Relaxed structures: AlSb/GaP0.1875Sb0.8125 on GaSb(001)

Each layer is strained to the substrate's lattice, and an alloy is one quasirandom cell.

A superlattice of the two layers (Al24Ga24P5Sb43), relaxed in r2SCAN:
96
Lattice="8.6394 0 0 0 8.6394 0 0 0 36.2301" pbc="T T T"
Al 8.636 0.166 0.726
Al 0.039 4.14 0.681
Al 4.279 4.312 0.826
Al 4.329 0.01 0.879
Sb 2.12 0.032 2.345
Sb 6.518 4.289 2.276
Sb 6.526 0.034 2.354
Sb 2.117 4.285 2.351
Al 6.527 6.463 3.842
Al 2.159 2.157 3.933
Al 6.483 2.182 3.909
Al 2.117 6.481 3.864
Sb 4.327 6.477 5.377
Sb 4.327 2.166 5.464
Sb 8.635 2.167 5.474
Sb 8.636 6.477 5.461
Al 8.638 0 7.013
Al 0.003 4.325 7.02
Al 4.322 4.344 6.986
Al 4.325 8.62 6.981
Sb 2.171 4.329 8.557
Sb 6.474 4.329 8.556
Sb 2.169 8.636 8.558
Sb 6.474 8.636 8.556
Al 2.167 2.167 10.113
Al 6.479 2.163 10.105
Al 2.163 6.479 10.121
Al 6.481 6.483 10.113
Sb 4.328 2.169 11.669
Sb 8.637 2.168 11.671
Sb 4.327 6.476 11.67
Sb 8.636 6.477 11.67
Al 4.32 0.002 13.209
Al 4.344 4.323 13.234
Al 8.62 4.327 13.243
Al 0.004 8.638 13.219
Sb 2.168 4.331 14.757
Sb 6.475 4.329 14.843
Sb 2.169 8.634 14.768
Sb 6.474 8.633 14.763
Al 2.162 2.17 16.295
Al 2.186 6.474 16.329
Al 6.478 2.119 16.351
Al 6.46 6.524 16.383
Sb 0.026 2.134 17.861
Sb 4.293 2.136 17.875
Sb 0.029 6.51 17.868
Sb 4.297 6.501 17.961
Ga 8.632 4.32 19.337
Ga 0.157 0.004 19.444
Ga 4.33 4.273 19.42
Ga 4.156 0.046 19.508
Sb 6.51 0.027 20.847
P 2.121 0.033 20.866
Sb 2.124 4.296 20.864
Sb 6.519 4.284 20.933
Ga 2.14 6.629 22.18
Ga 2.024 2.023 22.309
Ga 6.488 6.523 22.351
Ga 6.656 2.098 22.472
P 0.068 2.088 23.788
Sb 4.289 2.105 23.763
Sb 0.05 6.508 23.785
Sb 4.261 6.535 23.767
Ga 0.047 4.15 25.101
Ga 0.135 0.121 25.244
Ga 4.297 4.312 25.197
Ga 4.155 0.011 25.353
P 2.129 0.029 26.668
Sb 6.485 0.024 26.669
Sb 2.146 4.297 26.686
Sb 6.507 4.29 26.679
Ga 2.133 6.642 28.029
Ga 2.151 2.004 28.062
Ga 6.468 2.125 28.231
Ga 6.501 6.512 28.186
Sb 0.048 2.102 29.657
Sb 4.252 2.106 29.663
Sb 0.054 6.542 29.654
Sb 4.263 6.536 29.656
Ga 0.053 4.323 31.07
Ga 4.267 4.302 31.117
Ga 0.142 0.002 31.268
Ga 4.156 0.025 31.293
Sb 6.494 0.011 32.65
Sb 6.507 4.294 32.576
P 2.123 0.024 32.667
Sb 2.132 4.313 32.661
Ga 2.137 6.637 33.998
Ga 2.033 2.024 34.093
Ga 6.485 6.46 34.088
Ga 6.625 2.159 34.179
P 0.026 2.129 35.529
Sb 4.306 2.137 35.543
Sb 0.018 6.495 35.57
Sb 4.289 6.505 35.552
